Relaxed structures from a DFT study of Sc on Ge's site in GeSi3 (P-4m2)

They can include metastable forms and reference structures, such as a clean host or a free molecule. Learned potentials proposed many of the starting structures, and made any amorphous part.

A periodic cell (Ge11ScSi36, atomic moments summing to 0.5 μB), relaxed in r2SCAN:
48
Lattice="-3.8855 -7.7711 -5.4926 3.8855 -7.7711 5.4926 -7.7711 3.8855 5.4926" pbc="T T T"
Si -5.882 -5.868 -2.679
Si -1.937 -11.724 -1.413
Si -5.797 -7.834 -1.381
Si -1.896 -7.813 -1.395
Si -5.809 -3.906 -1.361
Si -1.88 -3.864 -1.347
Ge -7.744 -7.803 0.017
Ge -3.837 -7.787 -0.006
Ge -7.762 -3.908 0.018
Ge -3.843 -3.913 0.019
Sc 0.031 -15.215 0.192
Si -3.845 -9.731 1.375
Si 0.026 -9.741 1.375
Si -7.757 -5.859 1.415
Si -3.855 -5.859 1.41
Si 0.022 -5.815 1.38
Si -7.73 -1.954 1.399
Si -3.847 -1.965 1.408
Si 0.024 -1.968 1.476
Si 0.035 -13.106 1.819
Si -5.772 -9.758 2.714
Si -1.914 -9.766 2.734
Si -5.806 -5.858 2.747
Si -1.91 -5.862 2.748
Si -9.687 -5.884 2.778
Si -5.792 -1.966 2.752
Si -1.92 -2.01 2.78
Si -9.595 -1.94 2.833
Si -5.756 -11.698 4.019
Si 1.944 -7.837 4.009
Si -5.776 -7.821 4.06
Si -1.912 -7.819 4.074
Si -5.797 -3.914 4.089
Si -1.939 -3.942 4.116
Si -5.788 -0.018 4.086
Ge -7.745 -7.792 5.426
Ge -3.852 -7.802 5.48
Ge 0.045 -7.824 5.452
Ge -7.731 -3.884 5.503
Ge -3.871 -3.929 5.518
Ge 0.022 -3.919 5.497
Ge -7.713 0.045 5.509
Si -3.861 -5.878 6.895
Si 0.017 -5.885 6.857
Si -3.862 -1.977 6.902
Si -5.816 -5.889 8.205
Si -1.897 -5.87 8.217
Si -5.829 -1.992 8.215

A periodic cell (Ge23ScSi72, atomic moments summing to 0.5 μB), relaxed in r2SCAN:
96
Lattice="7.7711 0 -10.9852 3.8855 11.6566 -5.4926 7.7711 3.8855 10.9852" pbc="T T T"
Si 9.721 9.68 -13.723
Si 9.705 7.757 -12.38
Si 9.713 11.626 -12.375
Si 13.594 11.618 -12.386
Ge 11.658 7.764 -10.993
Ge 11.659 11.653 -10.985
Sc 7.757 0.335 -10.822
Si 11.661 5.83 -9.583
Si 7.769 5.868 -9.579
Si 7.771 9.716 -9.591
Si 11.658 9.711 -9.585
Si 15.541 13.582 -9.595
Si 7.775 2.451 -9.201
Si 9.711 9.711 -8.252
Si 9.795 1.942 -8.177
Si 9.72 5.821 -8.243
Si 13.603 9.709 -8.248
Si 13.605 13.59 -8.243
Si 5.875 11.64 -6.968
Si 5.807 3.908 -6.867
Si 9.75 3.906 -6.853
Si 5.825 7.77 -6.898
Si 9.703 7.777 -6.906
Si 13.601 7.772 -6.902
Si 9.733 11.652 -6.896
Si 13.613 11.651 -6.897
Ge 7.774 3.88 -5.493
Ge 11.69 3.896 -5.463
Ge 7.767 7.769 -5.501
Ge 11.647 7.783 -5.522
Ge 7.781 11.639 -5.52
Ge 11.672 11.657 -5.502
Ge 15.554 11.653 -5.498
Si 7.773 1.942 -4.086
Si 3.902 1.955 -4.106
Si 3.887 5.844 -4.089
Si 7.773 5.833 -4.089
Si 11.648 5.867 -4.105
Si 3.888 9.688 -4.054
Si 7.759 9.713 -4.092
Si 11.655 9.718 -4.1
Si 15.549 9.709 -4.097
Si 11.664 13.6 -4.094
Si 15.556 13.6 -4.092
Si 1.947 5.825 -2.754
Si 13.581 5.819 -2.783
Si 9.709 9.702 -2.763
Si 13.603 9.705 -2.762
Si 9.721 13.588 -2.753
Si 13.61 13.59 -2.759
Si 5.831 1.937 -2.747
Si 5.828 5.823 -2.748
Si 9.716 5.822 -2.749
Si 5.823 9.669 -2.74
Si 13.538 3.867 -1.491
Si 1.967 3.869 -1.429
Si 5.821 3.884 -1.404
Si 9.695 3.88 -1.402
Si 5.849 7.755 -1.381
Si 9.71 7.769 -1.405
Si 13.576 7.757 -1.425
Si 9.712 11.644 -1.413
Si 13.599 11.649 -1.412
Ge 15.543 7.836 -0.062
Ge 3.883 3.885 -0.002
Ge 7.76 3.881 -0.006
Ge 11.647 3.87 -0.026
Ge 7.783 7.757 0.014
Ge 11.653 7.772 -0.006
Ge 7.769 11.644 -0.016
Ge 11.655 11.652 -0.015
Ge 15.545 11.675 -0.016
Ge 15.536 15.539 -0.001
Si 3.905 1.933 1.38
Si 7.779 5.82 1.409
Si 11.643 5.822 1.378
Si 7.777 9.714 1.401
Si 11.655 9.719 1.397
Si 11.659 13.593 1.394
Si 5.833 5.822 2.743
Si 9.72 5.815 2.748
Si 9.717 9.709 2.743
Si 13.595 9.708 2.74
Si 9.704 13.57 2.715
Si 13.611 13.58 2.72
Si 13.523 5.826 2.804
Si 5.835 3.882 4.086
Si 9.718 3.876 4.086
Si 9.718 7.77 4.086
Si 9.721 11.653 4.088
Ge 7.777 3.879 5.487
Ge 7.773 7.764 5.481
Ge 11.642 7.784 5.511
Ge 11.656 11.658 5.49
Si 7.775 5.83 6.887
Si 9.738 5.812 8.202

A periodic cell (Ge11ScSi36, charge +1), relaxed in HSE06:
48
Lattice="-3.8855 -7.7711 -5.4926 3.8855 -7.7711 5.4926 -7.7711 3.8855 5.4926" pbc="T T T"
Si -5.765 -5.905 -2.793
Si -1.912 -9.706 -2.686
Si -1.955 -11.662 -1.393
Si -5.845 -7.771 -1.365
Si -1.935 -7.747 -1.392
Si -5.764 -3.923 -1.444
Si -1.986 -3.868 -1.428
Ge -3.889 -11.629 0.007
Ge -7.777 -7.73 0.043
Ge -3.875 -7.735 -0.003
Ge -7.689 -3.875 -0.017
Ge -3.883 -3.868 0.022
Ge -0.044 -3.906 0.048
Si 0.031 -13.865 1.273
Si -0.034 -9.792 1.367
Si -3.855 -9.672 1.372
Si -0.024 -5.861 1.433
Si -7.774 -5.786 1.42
Si -3.895 -5.811 1.413
Si -7.742 -1.925 1.393
Si -3.89 -1.913 1.42
Si -0.033 -1.862 1.622
Si 1.863 -9.676 2.73
Si -5.779 -9.614 2.705
Si 1.919 -5.783 2.72
Si -9.711 -1.984 2.681
Si -1.941 -9.728 2.751
Si -5.833 -5.764 2.763
Si -1.969 -5.827 2.772
Si -2.003 -1.969 2.84
Si -5.835 -1.878 2.769
Si -5.754 -11.434 4.145
Si -1.963 -7.776 4.099
Si -5.826 -7.713 4.091
Si 1.879 -7.639 4.125
Si -1.97 -3.917 4.147
Si -5.819 -3.83 4.11
Si -5.825 0.083 4.118
Sc -7.718 2.55 4.572
Ge -7.769 -7.929 5.463
Ge -3.897 -7.75 5.511
Ge -0.043 -7.759 5.5
Ge -7.768 -3.907 5.49
Ge -3.9 -3.862 5.544
Si -3.894 -5.806 6.929
Si 0.047 -5.803 6.883
Si -3.882 -1.911 6.915
Si -1.868 -5.732 8.225

A periodic cell (Ge11ScSi36, net moment 1 μB), relaxed in HSE06:
48
Lattice="-3.8855 -7.7711 -5.4926 3.8855 -7.7711 5.4926 -7.7711 3.8855 5.4926" pbc="T T T"
Sc -3.834 -7.647 -5.199
Si -5.898 -5.81 -2.707
Si -1.964 -11.702 -1.414
Si -5.817 -7.786 -1.406
Si -1.932 -7.779 -1.421
Si -5.849 -3.868 -1.366
Si -1.929 -3.847 -1.375
Ge -3.864 -7.764 -0.023
Ge -7.816 -3.879 -0.017
Ge -3.88 -3.887 0
Si -3.869 -9.703 1.361
Si 0.001 -9.725 1.371
Si -7.784 -5.834 1.373
Si -3.883 -5.832 1.386
Si -0.001 -5.837 1.367
Si -7.771 -1.931 1.372
Si -3.884 -1.936 1.376
Si -0.012 -2.158 1.539
Si 0 -13.186 1.683
Si -5.805 -9.717 2.687
Si -1.941 -9.732 2.727
Si -5.836 -5.832 2.718
Si -1.939 -5.834 2.731
Si -5.827 -1.944 2.721
Si -9.694 -5.869 2.771
Si -1.98 -1.988 2.78
Si -9.651 -1.906 2.794
Si -5.826 -11.653 3.994
Si -5.812 -7.787 4.039
Si 1.979 -7.792 4.042
Si -5.81 0.004 4.049
Si -1.944 -7.785 4.066
Si -5.828 -3.891 4.064
Si -1.983 -3.92 4.115
Ge -7.771 -7.754 5.41
Ge 0.026 -7.793 5.422
Ge -3.889 -7.772 5.46
Ge -7.761 -3.891 5.478
Ge -3.914 -3.916 5.509
Ge -0.014 -3.892 5.484
Ge -7.745 -0.015 5.453
Ge -3.887 -0.013 5.477
Si -0.009 -5.863 6.838
Si -3.897 -5.86 6.887
Si -3.893 -1.954 6.876
Si -5.842 -5.843 8.212
Si -1.927 -5.834 8.195
Si -5.846 -1.968 8.207

A periodic cell (Ge11ScSi36, charge -1), relaxed in HSE06:
48
Lattice="-3.8855 -7.7711 -5.4926 3.8855 -7.7711 5.4926 -7.7711 3.8855 5.4926" pbc="T T T"
Sc -3.86 -7.745 -5.436
Si -1.918 -9.752 -2.687
Si -5.861 -5.791 -2.696
Si -1.909 -5.759 -2.679
Si -1.934 -11.701 -1.392
Si -5.822 -7.769 -1.403
Si -1.916 -7.755 -1.42
Si -5.848 -3.87 -1.354
Si -1.915 -3.836 -1.359
Ge -0.007 -11.691 -0.005
Ge -3.856 -7.751 -0.029
Ge -0.001 -7.77 0.004
Ge -7.794 -3.864 0.013
Ge -3.874 -3.878 0.012
Si -0.016 -9.74 1.345
Si -0.015 -5.807 1.346
Si -3.858 -9.688 1.355
Si -7.79 -5.829 1.393
Si -3.886 -5.829 1.396
Si -7.793 -1.921 1.402
Si -3.875 -1.934 1.396
Si 0.01 -13.437 1.588
Si 0.002 -2.068 1.568
Si 1.9 -9.751 2.693
Si -5.79 -9.697 2.682
Si -1.938 -9.728 2.739
Si -5.841 -5.836 2.737
Si -1.939 -5.828 2.738
Si 1.901 -5.822 2.695
Si -5.831 -1.935 2.734
Si -1.97 -1.983 2.805
Si -5.716 -11.66 3.928
Si 1.867 -7.793 3.94
Si -5.841 -7.789 4.07
Si -1.951 -7.781 4.072
Si -5.838 -3.887 4.075
Si -1.985 -3.916 4.127
Si -5.818 0.013 4.071
Ge 0.015 -7.795 5.434
Ge -3.897 -7.775 5.467
Ge -3.918 -3.913 5.518
Ge -0.004 -3.891 5.488
Ge -7.749 0.043 5.5
Ge -3.883 -0.004 5.489
Si 0.027 -5.866 6.841
Si -3.899 -5.86 6.891
Si -3.894 -1.948 6.885
Si -1.901 -5.854 8.173

A periodic cell (Ge11ScSi36, charge +1), relaxed in DD-RSH-CAM:
48
Lattice="-3.8855 -7.7711 -5.4926 3.8855 -7.7711 5.4926 -7.7711 3.8855 5.4926" pbc="T T T"
Si -5.755 -5.905 -2.799
Si -1.914 -9.705 -2.687
Si -1.953 -11.661 -1.397
Si -5.847 -7.77 -1.372
Si -1.935 -7.742 -1.402
Si -5.762 -3.926 -1.449
Si -1.982 -3.864 -1.435
Ge -3.887 -11.628 0.007
Ge -7.778 -7.728 0.044
Ge -3.874 -7.732 -0.007
Ge -7.688 -3.873 -0.018
Ge -3.88 -3.866 0.022
Ge -0.045 -3.912 0.053
Si 0.03 -13.889 1.261
Si -0.036 -9.797 1.368
Si -3.853 -9.669 1.374
Si -0.024 -5.868 1.442
Si -7.776 -5.784 1.425
Si -3.897 -5.811 1.417
Si -7.746 -1.923 1.401
Si -3.89 -1.911 1.426
Si -0.034 -1.863 1.624
Si 1.859 -9.669 2.732
Si -5.776 -9.612 2.704
Si 1.92 -5.783 2.721
Si -9.721 -1.979 2.674
Si -1.941 -9.73 2.752
Si -5.835 -5.762 2.764
Si -1.971 -5.829 2.772
Si -2.003 -1.971 2.841
Si -5.837 -1.873 2.77
Si -5.76 -11.429 4.146
Si -1.965 -7.777 4.095
Si -5.829 -7.711 4.087
Si 1.888 -7.635 4.129
Si -1.971 -3.92 4.144
Si -5.818 -3.827 4.104
Si -5.828 0.089 4.114
Sc -7.717 2.544 4.569
Ge -7.77 -7.939 5.467
Ge -0.042 -7.759 5.498
Ge -3.9 -7.749 5.513
Ge -7.769 -3.91 5.488
Ge -3.9 -3.862 5.546
Si -3.894 -5.806 6.94
Si 0.053 -5.804 6.888
Si -3.881 -1.91 6.922
Si -1.863 -5.725 8.224

A periodic cell (Ge11ScSi36, net moment 1 μB), relaxed in DD-RSH-CAM:
48
Lattice="-3.8855 -7.7711 -5.4926 3.8855 -7.7711 5.4926 -7.7711 3.8855 5.4926" pbc="T T T"
Sc -3.833 -7.65 -5.189
Si -5.899 -5.81 -2.708
Si -1.965 -11.702 -1.42
Si -5.816 -7.785 -1.412
Si -1.93 -7.776 -1.427
Si -5.852 -3.87 -1.37
Si -1.93 -3.846 -1.379
Ge -3.862 -7.763 -0.024
Ge -7.822 -3.878 -0.018
Ge -3.881 -3.887 0
Si -3.868 -9.702 1.367
Si 0.002 -9.726 1.374
Si -7.785 -5.833 1.377
Si -3.883 -5.832 1.392
Si 0 -5.834 1.373
Si -7.773 -1.929 1.376
Si -3.885 -1.935 1.378
Si -0.013 -2.164 1.548
Si -0.002 -13.19 1.683
Si -5.805 -9.718 2.688
Si -1.94 -9.734 2.726
Si -5.837 -5.831 2.718
Si -1.939 -5.834 2.731
Si -5.828 -1.944 2.719
Si -9.693 -5.867 2.772
Si -1.983 -1.986 2.781
Si -9.653 -1.903 2.792
Si -5.837 -11.653 3.994
Si -5.812 -7.787 4.032
Si 1.992 -7.794 4.044
Si -5.807 0.005 4.042
Si -1.942 -7.786 4.06
Si -5.828 -3.89 4.057
Si -1.983 -3.921 4.111
Ge -7.771 -7.755 5.406
Ge 0.032 -7.792 5.418
Ge -7.743 -0.013 5.449
Ge -3.889 -7.772 5.458
Ge -7.76 -3.89 5.478
Ge -3.915 -3.916 5.509
Ge -0.014 -3.892 5.485
Ge -3.887 -0.014 5.478
Si -0.01 -5.864 6.843
Si -3.898 -5.861 6.892
Si -3.893 -1.954 6.883
Si -5.842 -5.843 8.213
Si -1.927 -5.832 8.196
Si -5.845 -1.97 8.21

A periodic cell (Ge11ScSi36, charge -1), relaxed in DD-RSH-CAM:
48
Lattice="-3.8855 -7.7711 -5.4926 3.8855 -7.7711 5.4926 -7.7711 3.8855 5.4926" pbc="T T T"
Sc -3.858 -7.743 -5.433
Si -1.918 -9.751 -2.687
Si -5.864 -5.792 -2.695
Si -1.908 -5.758 -2.678
Si -1.935 -11.7 -1.398
Si -5.82 -7.77 -1.408
Si -1.915 -7.754 -1.427
Si -5.85 -3.871 -1.357
Si -1.916 -3.836 -1.362
Ge -0.006 -11.695 -0.007
Ge -3.854 -7.75 -0.029
Ge -0.001 -7.77 0.004
Ge -7.798 -3.864 0.014
Ge -3.875 -3.879 0.013
Si -0.016 -9.742 1.348
Si -0.014 -5.805 1.349
Si -3.858 -9.687 1.36
Si -7.791 -5.83 1.397
Si -3.886 -5.83 1.403
Si -7.794 -1.92 1.406
Si -3.876 -1.934 1.399
Si 0.009 -13.438 1.594
Si 0.001 -2.064 1.572
Si 1.9 -9.753 2.693
Si -5.791 -9.697 2.682
Si -1.937 -9.73 2.739
Si -5.842 -5.836 2.737
Si -1.938 -5.827 2.738
Si 1.901 -5.822 2.696
Si -5.831 -1.935 2.733
Si -1.972 -1.983 2.806
Si -5.722 -11.66 3.925
Si 1.876 -7.794 3.938
Si -5.84 -7.789 4.064
Si -1.948 -7.781 4.066
Si -5.838 -3.887 4.069
Si -1.986 -3.916 4.123
Si -5.816 0.012 4.065
Ge 0.019 -7.796 5.432
Ge -3.895 -7.774 5.465
Ge -3.92 -3.914 5.519
Ge -0.004 -3.89 5.489
Ge -7.747 0.047 5.499
Ge -3.882 -0.006 5.489
Si 0.026 -5.866 6.844
Si -3.9 -5.861 6.897
Si -3.894 -1.948 6.89
Si -1.901 -5.854 8.173
